Relaxed point defects in Ba5Ge2N6 (C2/m)

Each is one defect in a periodic cell, named by the atoms that it adds and removes. Nearby atoms may have rearranged, and its site needn't be the most stable one. Unless it was free, the lattice is the bulk crystal's, which may come from another functional.

One Ba vacancy (Ba24Ge10N30, net moment 2 μB), relaxed in r2SCAN+rVV10:
64
Lattice="-8.5526 0 6.6268 0 10.868 0 -9.6557 -16.3019 -6.7062" pbc="T T T"
Ba -9.865 -13.478 -6.463
Ba -9.499 -8.609 -6.537
N -10.714 -5.795 -5.788
Ge -8.741 -5.544 -5.742
N -8.061 -3.94 -5.104
N -11.535 -9.526 -4.979
N -8.025 -6.999 -4.808
Ba -12.932 -15.848 -3.998
Ba -10.29 -11.482 -3.377
Ba -13.876 -8.865 -3.383
Ba -6.704 -8.865 -3.371
Ba -10.29 -7.546 -3.377
Ba -6.326 -1.575 -3.077
Ba -7.648 -4.98 -2.756
N -12.555 -6.999 -1.946
N -9.046 -9.526 -1.775
N -5.576 -6.795 -1.785
N -5.36 -3.685 -1.828
N -12.519 -3.94 -1.65
N -8.559 -1.706 -1.556
N -2.777 5.463 -1.158
N -13.599 -10.69 -1.076
Ge -4.742 -5.286 -1.063
Ge -15.561 -10.787 -0.984
N -9.867 -5.795 -0.965
Ge -11.84 -5.544 -1.011
N -6.225 0.329 -0.912
Ge -8.161 -0.033 -0.84
Ba -3.905 2.271 -0.426
Ba -10.715 -2.61 -0.29
Ba -11.082 -8.609 -0.217
Ba -14.567 -7.476 -0.064
Ba -14.567 -3.051 -0.064
Ba -3.448 -2.34 -0.072
Ba -7.477 3.094 0.024
Ba -7.02 -3.163 0.379
Ge -2.764 5.4 0.792
Ge -13.572 -10.787 0.857
N -15.534 -10.69 0.949
N -11.922 -5.673 0.901
Ge -9.934 -5.63 0.949
N -4.7 5.763 0.865
Ge -6.183 0.148 1.016
N -8.148 0.029 1.111
N -2.366 3.728 1.508
N -12.802 -1.492 1.559
N -12.884 -9.267 1.721
N -9.305 -4.034 1.68
N -5.349 -1.361 1.737
N -5.565 1.749 1.78
N -9.342 3.732 1.908
Ba -10.738 0.062 2.608
Ba -4.599 3.859 3.029
Ba -11.727 -3.478 3.061
Ba -11.887 3.638 3.075
Ba -7.591 -1.796 3.505
Ba -7.751 1.956 3.518
Ba -8.74 5.496 3.971
N -10.136 -1.702 4.671
N -10.173 1.4 4.899
N -6.593 7.035 4.858
N -6.676 3.942 5.02
Ge -9.543 -0.196 5.63
N -7.556 10.629 5.678
